Relaxed crystal structures

BaV(PO4)2 (C2/m), relaxed in r2SCAN+U:
{"group": "C2/m", "cell": {"a": 8.104, "b": 5.202, "c": 7.749, "beta": 95.49}, "sites": [["Ba", "2a", 0, 0, 0], ["V", "2c", 0, 0, 0.5], ["P", "4i", 0.3699, 0, 0.7046], ["O", "4i", 0.2246, 0, 0.5596], ["O", "4i", 0.3151, 0, 0.8858], ["O", "8j", 0.0254, 0.257, 0.3192]]}

Ba3ZnV4(PO4)8 (P1), relaxed in r2SCAN+U:
{"group": "P1", "cell": {"a": 8.149, "b": 10.416, "c": 7.688, "alpha": 89.3, "beta": 95.91, "gamma": 90.44}, "sites": [["Zn", "1a", 0.8949, 0.1056, 0.0747], ["Ba", "1a", 0.0022, 0.514, 0.0072], ["Ba", "1a", 0.4696, 0.2506, -0.0041], ["Ba", "1a", 0.4881, 0.7501, -0.0098], ["V", "1a", 0.0068, -0.0076, 0.5033], ["V", "1a", -0.0053, 0.5026, 0.5096], ["V", "1a", 0.5, 0.2507, 0.5028], ["V", "1a", 0.5037, 0.7497, 0.4904], ["P", "1a", 0.3769, -0.0033, 0.7046], ["P", "1a", 0.3701, 0.5005, 0.7021], ["P", "1a", 0.8778, 0.2435, 0.705], ["P", "1a", 0.8658, 0.7513, 0.7054], ["P", "1a", 0.6339, 0.0054, 0.298], ["P", "1a", 0.6314, 0.4984, 0.2949], ["P", "1a", 0.1289, 0.2584, 0.2951], ["P", "1a", 0.1287, 0.7492, 0.2933], ["O", "1a", 0.2283, -0.0042, 0.56], ["O", "1a", 0.2212, 0.4975, 0.5611], ["O", "1a", 0.7252, 0.2484, 0.5687], ["O", "1a", 0.726, 0.7493, 0.5513], ["O", "1a", 0.78, 0.0053, 0.4395], ["O", "1a", 0.7708, 0.5, 0.4477], ["O", "1a", 0.2715, 0.2474, 0.4403], ["O", "1a", 0.2811, 0.7512, 0.4332], ["O", "1a", 0.3349, -0.0084, 0.8898], ["O", "1a", 0.3212, 0.5007, 0.8866], ["O", "1a", 0.8249, 0.2243, 0.892], ["O", "1a", 0.8019, 0.74, 0.881], ["O", "1a", 0.6923, 0.0206, 0.1139], ["O", "1a", 0.6901, 0.4924, 0.1154], ["O", "1a", 0.1787, 0.2793, 0.1129], ["O", "1a", 0.1804, 0.7361, 0.1124], ["O", "1a", 0.0288, 0.1277, 0.2938], ["O", "1a", 0.0127, 0.3671, 0.3352], ["O", "1a", 0.0218, 0.6295, 0.3294], ["O", "1a", 0.0285, 0.8707, 0.3199], ["O", "1a", 0.5233, 0.1215, 0.3229], ["O", "1a", 0.5237, 0.3778, 0.3212], ["O", "1a", 0.5275, 0.6204, 0.3101], ["O", "1a", 0.5358, 0.8798, 0.3036], ["O", "1a", 0.9912, 0.1356, 0.6645], ["O", "1a", 0.9652, 0.375, 0.7002], ["O", "1a", 0.9774, 0.6334, 0.6823], ["O", "1a", 0.9677, 0.8749, 0.6833], ["O", "1a", 0.4731, 0.1235, 0.68], ["O", "1a", 0.4733, 0.3784, 0.6798], ["O", "1a", 0.4747, 0.6209, 0.6728], ["O", "1a", 0.4844, 0.8807, 0.6686]]}

Ba3CuV4(PO4)8 (P1), relaxed in r2SCAN+U:
{"group": "P1", "cell": {"a": 8.159, "b": 10.418, "c": 7.684, "alpha": 89.06, "beta": 95.05, "gamma": 90.63}, "sites": [["Cu", "1a", 0.9101, 0.139, 0.0843], ["Ba", "1a", -0.0001, 0.5171, 0.0069], ["Ba", "1a", 0.4684, 0.2439, 0.9931], ["Ba", "1a", 0.4846, 0.7506, 0.9873], ["V", "1a", 0.0013, 0.9927, 0.5153], ["V", "1a", -0.0037, 0.5031, 0.5109], ["V", "1a", 0.5051, 0.2507, 0.4963], ["V", "1a", 0.5067, 0.7515, 0.4856], ["P", "1a", 0.378, -0.0024, 0.7022], ["P", "1a", 0.3704, 0.4989, 0.7003], ["P", "1a", 0.8709, 0.2447, 0.706], ["P", "1a", 0.8622, 0.7483, 0.7085], ["P", "1a", 0.6461, 0.0081, 0.2996], ["P", "1a", 0.6364, 0.4997, 0.293], ["P", "1a", 0.1177, 0.2528, 0.3003], ["P", "1a", 0.1293, 0.753, 0.295], ["O", "1a", 0.2257, -0.0034, 0.5687], ["O", "1a", 0.2207, 0.4967, 0.5629], ["O", "1a", 0.7303, 0.2499, 0.5588], ["O", "1a", 0.7261, 0.7476, 0.5531], ["O", "1a", 0.775, 0.0018, 0.456], ["O", "1a", 0.773, 0.5006, 0.4458], ["O", "1a", 0.2739, 0.2482, 0.4192], ["O", "1a", 0.2869, 0.7541, 0.426], ["O", "1a", 0.3477, 0.9953, 0.8923], ["O", "1a", 0.3222, 0.4944, 0.8866], ["O", "1a", 0.8031, 0.2304, 0.8873], ["O", "1a", 0.7942, 0.7316, 0.8825], ["O", "1a", 0.7177, 1.0342, 0.1236], ["O", "1a", 0.6961, 0.4928, 0.1136], ["O", "1a", 0.1315, 0.2484, 0.1006], ["O", "1a", 0.1761, 0.7436, 0.1108], ["O", "1a", 0.0119, 0.1289, 0.3257], ["O", "1a", 0.0182, 0.3728, 0.3315], ["O", "1a", 0.0267, 0.6307, 0.3317], ["O", "1a", 0.0294, 0.8714, 0.3336], ["O", "1a", 0.5273, 0.1205, 0.3231], ["O", "1a", 0.5262, 0.3792, 0.3187], ["O", "1a", 0.5321, 0.621, 0.3076], ["O", "1a", 0.5486, 0.8809, 0.2942], ["O", "1a", 0.9845, 0.1331, 0.6795], ["O", "1a", 0.9646, 0.3743, 0.6999], ["O", "1a", 0.976, 0.6324, 0.6832], ["O", "1a", 0.9649, 0.872, 0.6934], ["O", "1a", 0.4726, 0.1254, 0.6699], ["O", "1a", 0.4747, 0.3785, 0.6723], ["O", "1a", 0.471, 0.6217, 0.6706], ["O", "1a", 0.4846, 0.8824, 0.663]]}

Ba3PdV4(PO4)8 (P1), relaxed in r2SCAN+U:
{"group": "P1", "cell": {"a": 8.215, "b": 10.404, "c": 7.738, "alpha": 89.01, "beta": 94.46, "gamma": 90.72}, "sites": [["Pd", "1a", 0.9081, 0.145, 0.0865], ["Ba", "1a", 0.0028, 0.52, 0.0079], ["Ba", "1a", 0.4722, 0.2419, 0.9905], ["Ba", "1a", 0.4874, 0.7525, 0.9889], ["V", "1a", 0.0023, 0.9904, 0.5146], ["V", "1a", 0.9957, 0.5019, 0.5153], ["V", "1a", 0.5073, 0.2511, 0.4914], ["V", "1a", 0.5069, 0.7507, 0.4877], ["P", "1a", 0.3773, 0.9976, 0.7003], ["P", "1a", 0.37, 0.4971, 0.7021], ["P", "1a", 0.8659, 0.2431, 0.6975], ["P", "1a", 0.859, 0.7486, 0.7084], ["P", "1a", 0.646, 0.0068, 0.2985], ["P", "1a", 0.6415, 0.5015, 0.2937], ["P", "1a", 0.1198, 0.2539, 0.3014], ["P", "1a", 0.1336, 0.7499, 0.2991], ["O", "1a", 0.2255, 0.9938, 0.5713], ["O", "1a", 0.2173, 0.4942, 0.5721], ["O", "1a", 0.7305, 0.2504, 0.5491], ["O", "1a", 0.7245, 0.7472, 0.5553], ["O", "1a", 0.7773, 0.0029, 0.4484], ["O", "1a", 0.7755, 0.5027, 0.4459], ["O", "1a", 0.2789, 0.2519, 0.409], ["O", "1a", 0.289, 0.752, 0.4282], ["O", "1a", 0.3502, 0.9979, 0.8903], ["O", "1a", 0.3256, 0.4907, 0.8889], ["O", "1a", 0.7865, 0.219, 0.8701], ["O", "1a", 0.7919, 0.732, 0.882], ["O", "1a", 0.7111, 0.027, 0.1175], ["O", "1a", 0.7034, 0.4975, 0.116], ["O", "1a", 0.1269, 0.2566, 0.0999], ["O", "1a", 0.1802, 0.7434, 0.1154], ["O", "1a", 0.0273, 0.1224, 0.3239], ["O", "1a", 0.0164, 0.3682, 0.3428], ["O", "1a", 0.0338, 0.6258, 0.3338], ["O", "1a", 0.0313, 0.8662, 0.3407], ["O", "1a", 0.5296, 0.1205, 0.3201], ["O", "1a", 0.533, 0.3798, 0.3165], ["O", "1a", 0.5355, 0.6214, 0.31], ["O", "1a", 0.548, 0.88, 0.2978], ["O", "1a", 0.9846, 0.1364, 0.6668], ["O", "1a", 0.9555, 0.3746, 0.7044], ["O", "1a", 0.9736, 0.6336, 0.6832], ["O", "1a", 0.9605, 0.873, 0.6925], ["O", "1a", 0.4694, 0.1259, 0.662], ["O", "1a", 0.4744, 0.3784, 0.6683], ["O", "1a", 0.4674, 0.6216, 0.6717], ["O", "1a", 0.4839, 0.882, 0.663]]}

Ba3BeV4(PO4)8 (P1), relaxed in r2SCAN+U:
{"group": "P1", "cell": {"a": 8.174, "b": 10.417, "c": 7.577, "alpha": 88.78, "beta": 95.85, "gamma": 90.76}, "sites": [["Be", "1a", 0.876, 0.1245, 0.09], ["Ba", "1a", 0.0047, 0.515, 0.01], ["Ba", "1a", 0.4699, 0.2515, -0.0014], ["Ba", "1a", 0.4823, 0.7481, -0.0169], ["V", "1a", 0.0035, -0.0098, 0.5079], ["V", "1a", -0.0051, 0.4998, 0.5108], ["V", "1a", 0.4924, 0.2489, 0.507], ["V", "1a", 0.5087, 0.7526, 0.4799], ["P", "1a", 0.3763, -0.0078, 0.7021], ["P", "1a", 0.3697, 0.5033, 0.6992], ["P", "1a", 0.8826, 0.2386, 0.7149], ["P", "1a", 0.8649, 0.7485, 0.7052], ["P", "1a", 0.6426, 0.0131, 0.3019], ["P", "1a", 0.6326, 0.4954, 0.2948], ["P", "1a", 0.1248, 0.2609, 0.2835], ["P", "1a", 0.1266, 0.7533, 0.2896], ["O", "1a", 0.2313, -0.0081, 0.5579], ["O", "1a", 0.2202, 0.4993, 0.5582], ["O", "1a", 0.723, 0.2463, 0.5935], ["O", "1a", 0.7295, 0.7492, 0.5453], ["O", "1a", 0.7745, 0.006, 0.4573], ["O", "1a", 0.7711, 0.4983, 0.4494], ["O", "1a", 0.2604, 0.2394, 0.4353], ["O", "1a", 0.2869, 0.7558, 0.4201], ["O", "1a", 0.3434, -0.0162, 0.8931], ["O", "1a", 0.323, 0.5081, 0.8867], ["O", "1a", 0.8558, 0.2071, 0.9118], ["O", "1a", 0.7974, 0.7398, 0.8811], ["O", "1a", 0.7162, 0.0486, 0.1261], ["O", "1a", 0.6895, 0.4803, 0.1135], ["O", "1a", 0.188, 0.2959, 0.1083], ["O", "1a", 0.1696, 0.7435, 0.1027], ["O", "1a", 0.0105, 0.1377, 0.2581], ["O", "1a", 0.0116, 0.3698, 0.3324], ["O", "1a", 0.0218, 0.6335, 0.3317], ["O", "1a", 0.0259, 0.8731, 0.3256], ["O", "1a", 0.5206, 0.121, 0.3276], ["O", "1a", 0.5207, 0.3778, 0.3311], ["O", "1a", 0.5327, 0.6195, 0.3019], ["O", "1a", 0.5507, 0.8837, 0.2866], ["O", "1a", 0.9954, 0.1363, 0.6508], ["O", "1a", 0.9693, 0.3711, 0.7076], ["O", "1a", 0.9743, 0.63, 0.6852], ["O", "1a", 0.9763, 0.8686, 0.6842], ["O", "1a", 0.4684, 0.1232, 0.68], ["O", "1a", 0.4688, 0.3793, 0.6807], ["O", "1a", 0.4769, 0.6214, 0.6628], ["O", "1a", 0.4903, 0.8821, 0.6602]]}

Ba3PtV4(PO4)8 (P1), relaxed in r2SCAN+U:
{"group": "P1", "cell": {"a": 8.238, "b": 10.399, "c": 7.743, "alpha": 88.74, "beta": 94.26, "gamma": 90.77}, "sites": [["Pt", "1a", 0.9049, 0.148, 0.0879], ["Ba", "1a", 0.0032, 0.521, 0.0095], ["Ba", "1a", 0.4726, 0.2407, 0.9899], ["Ba", "1a", 0.4877, 0.7523, 0.9893], ["V", "1a", 0.0024, 0.99, 0.5134], ["V", "1a", 0.995, 0.5016, 0.5179], ["V", "1a", 0.5075, 0.2511, 0.4896], ["V", "1a", 0.5067, 0.7509, 0.4882], ["P", "1a", 0.3766, 0.9974, 0.6993], ["P", "1a", 0.3697, 0.4964, 0.7033], ["P", "1a", 0.8646, 0.2413, 0.6955], ["P", "1a", 0.8576, 0.7486, 0.7085], ["P", "1a", 0.6465, 0.0069, 0.298], ["P", "1a", 0.6428, 0.5027, 0.2941], ["P", "1a", 0.1194, 0.255, 0.3009], ["P", "1a", 0.1346, 0.7498, 0.3002], ["O", "1a", 0.2259, 0.9934, 0.5711], ["O", "1a", 0.2152, 0.4937, 0.5767], ["O", "1a", 0.7299, 0.2501, 0.5481], ["O", "1a", 0.7237, 0.747, 0.5558], ["O", "1a", 0.7773, 0.003, 0.4468], ["O", "1a", 0.7763, 0.5031, 0.446], ["O", "1a", 0.2803, 0.2527, 0.403], ["O", "1a", 0.2896, 0.7525, 0.4283], ["O", "1a", 0.3512, 0.9978, 0.8897], ["O", "1a", 0.3273, 0.4886, 0.8908], ["O", "1a", 0.783, 0.2105, 0.8659], ["O", "1a", 0.7907, 0.7335, 0.8824], ["O", "1a", 0.7111, 0.0272, 0.1156], ["O", "1a", 0.7051, 0.5017, 0.1165], ["O", "1a", 0.1221, 0.2591, 0.098], ["O", "1a", 0.1807, 0.7437, 0.1163], ["O", "1a", 0.029, 0.1215, 0.3214], ["O", "1a", 0.0172, 0.368, 0.3469], ["O", "1a", 0.0354, 0.6255, 0.336], ["O", "1a", 0.0318, 0.8658, 0.3418], ["O", "1a", 0.53, 0.1203, 0.3189], ["O", "1a", 0.5359, 0.3798, 0.3152], ["O", "1a", 0.5354, 0.6212, 0.3121], ["O", "1a", 0.549, 0.8799, 0.2969], ["O", "1a", 0.9855, 0.1371, 0.6609], ["O", "1a", 0.9519, 0.3735, 0.7078], ["O", "1a", 0.971, 0.6329, 0.6847], ["O", "1a", 0.9608, 0.872, 0.6905], ["O", "1a", 0.4677, 0.1263, 0.6594], ["O", "1a", 0.4738, 0.3785, 0.6665], ["O", "1a", 0.4654, 0.6218, 0.6723], ["O", "1a", 0.4839, 0.8822, 0.6623]]}

Ba3PtV4(PO4)8 (P1), relaxed in r2SCAN+U:
{"group": "P1", "cell": {"a": 9.776, "b": 9.699, "c": 8.971, "alpha": 59.79, "beta": 80.01, "gamma": 64.32}, "sites": [["Pt", "1a", 0.7986, 0.0629, 0.087], ["Ba", "1a", 0.469, 0.5287, 0.0003], ["Ba", "1a", 0.4924, -0.0124, 1.0019], ["Ba", "1a", 0.015, 0.4816, 0.9933], ["V", "1a", 0.005, 0.7498, 0.4969], ["V", "1a", 0.4962, 0.7439, 0.5071], ["V", "1a", 0.0049, 0.2599, 0.4931], ["V", "1a", 0.4935, 0.2476, 0.5047], ["P", "1a", 0.7963, 0.1857, 0.2868], ["P", "1a", 0.8139, 0.6786, 0.2999], ["P", "1a", 0.3221, 0.1656, 0.2992], ["P", "1a", 0.3102, 0.6722, 0.2997], ["P", "1a", 0.6873, 0.3309, 0.6857], ["P", "1a", 0.1721, 0.8404, 0.6939], ["P", "1a", 0.6888, 0.8189, 0.7096], ["P", "1a", 0.1885, 0.3284, 0.7073], ["O", "1a", 0.8806, 0.2122, 0.3867], ["O", "1a", 0.8884, 0.6732, 0.4404], ["O", "1a", 0.3923, 0.1589, 0.4448], ["O", "1a", 0.3839, 0.6735, 0.44], ["O", "1a", 0.6074, 0.3346, 0.5507], ["O", "1a", 0.1012, 0.8472, 0.5478], ["O", "1a", 0.6138, 0.8072, 0.579], ["O", "1a", 0.1191, 0.3292, 0.5655], ["O", "1a", 0.8068, 0.2754, 0.0859], ["O", "1a", 0.809, 0.8342, 0.1187], ["O", "1a", 0.34, 0.2946, 0.1177], ["O", "1a", 0.3587, 0.7702, 0.1222], ["O", "1a", 0.6956, 0.1671, 0.857], ["O", "1a", 0.1546, 0.7079, 0.8716], ["O", "1a", 0.6628, 0.7048, 0.8949], ["O", "1a", 0.1625, 0.2225, 0.8929], ["O", "1a", 0.8665, 0.9889, 0.3268], ["O", "1a", 0.907, 0.5088, 0.2909], ["O", "1a", 0.3979, 0.981, 0.3167], ["O", "1a", 0.3651, 0.4815, 0.3382], ["O", "1a", 0.6265, 0.245, 0.3161], ["O", "1a", 0.6492, 0.6997, 0.3417], ["O", "1a", 0.1374, 0.7464, 0.3148], ["O", "1a", 0.1499, 0.2161, 0.3283], ["O", "1a", 0.5949, 0.4972, 0.7019], ["O", "1a", 0.0959, 0.0297, 0.6658], ["O", "1a", 0.6183, 0.01, 0.673], ["O", "1a", 0.1274, 0.5212, 0.6681], ["O", "1a", 0.8467, 0.3224, 0.6295], ["O", "1a", 0.3635, 0.2608, 0.6877], ["O", "1a", 0.8607, 0.761, 0.6829], ["O", "1a", 0.3442, 0.7934, 0.6673]]}

Ba3PdV4(PO4)8 (P1), relaxed in r2SCAN+U:
{"group": "P1", "cell": {"a": 9.814, "b": 9.687, "c": 9.386, "alpha": 75.85, "beta": 110.99, "gamma": 64.42}, "sites": [["Pd", "1a", 0.8465, 0.0584, 0.0858], ["Ba", "1a", 0.4826, 0.5169, 0.0069], ["Ba", "1a", 0.4828, 0.9897, 0.9963], ["Ba", "1a", 0.0118, 0.4846, 0.9913], ["V", "1a", 0.26, 0.7384, 0.5071], ["V", "1a", 0.7469, 0.7512, 0.4975], ["V", "1a", 0.2455, 0.2634, 0.4839], ["V", "1a", 0.7622, 0.2318, 0.5255], ["P", "1a", 0.9517, 0.1679, 0.297], ["P", "1a", 0.9599, 0.683, 0.2936], ["P", "1a", 0.473, 0.1679, 0.3026], ["P", "1a", 0.4741, 0.655, 0.308], ["P", "1a", 0.536, 0.3259, 0.7001], ["P", "1a", 0.0352, 0.8212, 0.7032], ["P", "1a", 0.533, 0.8341, 0.7013], ["P", "1a", 0.0414, 0.332, 0.6994], ["O", "1a", 0.0824, 0.2009, 0.3941], ["O", "1a", 0.1047, 0.6731, 0.4414], ["O", "1a", 0.612, 0.1559, 0.4557], ["O", "1a", 0.6126, 0.6665, 0.4418], ["O", "1a", 0.3924, 0.3388, 0.5496], ["O", "1a", 0.8886, 0.83, 0.5558], ["O", "1a", 0.3966, 0.8213, 0.5674], ["O", "1a", 0.9048, 0.3163, 0.576], ["O", "1a", 0.8469, 0.2725, 0.095], ["O", "1a", 0.8814, 0.8273, 0.1136], ["O", "1a", 0.407, 0.2939, 0.1231], ["O", "1a", 0.4153, 0.7636, 0.1252], ["O", "1a", 0.5989, 0.1853, 0.8747], ["O", "1a", 0.1112, 0.6821, 0.8791], ["O", "1a", 0.5967, 0.7229, 0.8865], ["O", "1a", 0.1396, 0.2118, 0.89], ["O", "1a", 0.0525, 0.9776, 0.3205], ["O", "1a", 0.0426, 0.5075, 0.2925], ["O", "1a", 0.5442, 0.9853, 0.3159], ["O", "1a", 0.5628, 0.4644, 0.3415], ["O", "1a", 0.8128, 0.2015, 0.346], ["O", "1a", 0.8047, 0.7211, 0.3212], ["O", "1a", 0.3221, 0.7046, 0.3422], ["O", "1a", 0.3063, 0.2261, 0.3204], ["O", "1a", 0.4519, 0.5038, 0.6988], ["O", "1a", 0.9507, 0.004, 0.6904], ["O", "1a", 0.4398, 0.0263, 0.663], ["O", "1a", 0.9516, 0.519, 0.675], ["O", "1a", 0.6964, 0.2844, 0.6831], ["O", "1a", 0.181, 0.2974, 0.644], ["O", "1a", 0.6934, 0.7758, 0.6781], ["O", "1a", 0.1883, 0.7846, 0.6707]]}

Ba3PdV4(PO4)8 (P1), relaxed in HSE06:
{"group": "P1", "cell": {"a": 9.889, "b": 9.762, "c": 9.397, "alpha": 75.99, "beta": 110.27, "gamma": 63.47}, "sites": [["Pd", "1a", 0.846, 0.06, 0.088], ["Ba", "1a", 0.4785, 0.5212, 0.0052], ["Ba", "1a", 0.4902, 0.982, 1.0006], ["Ba", "1a", 0.0209, 0.4842, 0.9926], ["V", "1a", 0.2605, 0.7371, 0.5078], ["V", "1a", 0.7467, 0.7517, 0.4977], ["V", "1a", 0.2428, 0.2647, 0.4807], ["V", "1a", 0.7633, 0.2305, 0.528], ["P", "1a", 0.9528, 0.1692, 0.295], ["P", "1a", 0.9635, 0.685, 0.2936], ["P", "1a", 0.4762, 0.1708, 0.3028], ["P", "1a", 0.4779, 0.6558, 0.3086], ["P", "1a", 0.533, 0.3231, 0.7022], ["P", "1a", 0.0331, 0.8195, 0.7038], ["P", "1a", 0.5279, 0.8338, 0.7002], ["P", "1a", 0.0404, 0.3311, 0.6993], ["O", "1a", 0.0774, 0.212, 0.3755], ["O", "1a", 0.1062, 0.6784, 0.4362], ["O", "1a", 0.612, 0.1629, 0.4505], ["O", "1a", 0.6112, 0.676, 0.4329], ["O", "1a", 0.3933, 0.3295, 0.5594], ["O", "1a", 0.8894, 0.8224, 0.5642], ["O", "1a", 0.3953, 0.8144, 0.5741], ["O", "1a", 0.9084, 0.3054, 0.5925], ["O", "1a", 0.8388, 0.2724, 0.0943], ["O", "1a", 0.8803, 0.8317, 0.1154], ["O", "1a", 0.4065, 0.2983, 0.1238], ["O", "1a", 0.4149, 0.7635, 0.125], ["O", "1a", 0.6013, 0.1852, 0.8797], ["O", "1a", 0.1125, 0.6815, 0.8805], ["O", "1a", 0.5928, 0.7257, 0.8853], ["O", "1a", 0.1523, 0.212, 0.89], ["O", "1a", 0.0547, 0.9796, 0.3176], ["O", "1a", 0.0494, 0.5111, 0.2903], ["O", "1a", 0.5516, 0.9882, 0.3167], ["O", "1a", 0.5737, 0.4648, 0.3449], ["O", "1a", 0.8246, 0.1976, 0.3567], ["O", "1a", 0.8134, 0.7183, 0.3273], ["O", "1a", 0.3307, 0.7012, 0.3484], ["O", "1a", 0.3123, 0.2261, 0.3245], ["O", "1a", 0.4445, 0.5029, 0.6968], ["O", "1a", 0.944, 0.0023, 0.6898], ["O", "1a", 0.4293, 0.0264, 0.6581], ["O", "1a", 0.945, 0.5177, 0.6745], ["O", "1a", 0.689, 0.2841, 0.6791], ["O", "1a", 0.1655, 0.3052, 0.6265], ["O", "1a", 0.6855, 0.7765, 0.6735], ["O", "1a", 0.1822, 0.7849, 0.6672]]}

Ba3PdV4(PO4)8 (C2/m), relaxed in r2SCAN+U:
{"group": "C2/m", "cell": {"a": 14.944, "b": 10.425, "c": 10.617, "beta": 130.94}, "sites": [["Ba", "2a", 0, 0, 0], ["Ba", "4f", 0.25, 0.25, 0.5], ["Pd", "2b", 0, 0.5, 0], ["V", "4h", 0, 0.2454, 0.5], ["V", "4i", 0.2726, 0, 0.0205], ["P", "4i", 0.1846, 0, 0.6543], ["P", "4i", 0.3375, 0, 0.3774], ["P", "8j", 0.0785, 0.2408, 0.8694], ["O", "4i", 0.1797, 0, 0.795], ["O", "4i", 0.2143, 0, 0.3165], ["O", "4i", 0.3114, 0, 0.7214], ["O", "4i", 0.3469, 0, 0.24], ["O", "8j", 0.0427, 0.2125, 0.1914], ["O", "8j", 0.081, 0.2444, 0.7254], ["O", "8j", 0.099, 0.3779, 0.5181], ["O", "8j", 0.1162, 0.3772, 0.953], ["O", "8j", 0.117, 0.1194, 0.5453], ["O", "8j", 0.1679, 0.1384, 0.9949]]}

Ba3PdV4(PO4)8 (C2), relaxed in r2SCAN+U:
{"group": "C2", "cell": {"a": 16.275, "b": 10.422, "c": 11.636, "beta": 139.3}, "sites": [["Pd", "2a", 0, 0.1062, 0], ["Ba", "2a", 0, 0.5129, 0], ["Ba", "4c", 0.2575, 0.2501, 0], ["V", "4c", 0.2438, -0.0026, 0.4829], ["V", "2b", 0, 0.2495, 0.5], ["V", "2b", 0, 0.7518, 0.5], ["P", "4c", 0.2101, 0.255, 0.293], ["P", "4c", 0.2137, 0.7446, 0.297], ["P", "4c", 0.9606, 0.0007, 0.2884], ["P", "4c", 0.9659, 0.5008, 0.3001], ["O", "4c", 0.3524, 0.2508, 0.4351], ["O", "4c", 0.36, 0.7482, 0.4426], ["O", "4c", 0.1061, -0.0004, 0.4311], ["O", "4c", 0.1115, 0.4994, 0.4513], ["O", "4c", 0.1391, 0.259, 0.1016], ["O", "4c", 0.1529, 0.7233, 0.1172], ["O", "4c", 0.8906, -0.0017, 0.1019], ["O", "4c", 0.9034, 0.5056, 0.1177], ["O", "4c", 0.1597, 0.128, 0.2947], ["O", "4c", 0.1711, 0.3719, 0.3232], ["O", "4c", 0.1777, 0.6327, 0.3389], ["O", "4c", 0.1719, 0.8725, 0.307], ["O", "4c", 0.9228, 0.1208, 0.3176], ["O", "4c", 0.9216, 0.3803, 0.3183], ["O", "4c", 0.9255, 0.6224, 0.3256], ["O", "4c", 0.925, 0.8797, 0.3226]]}
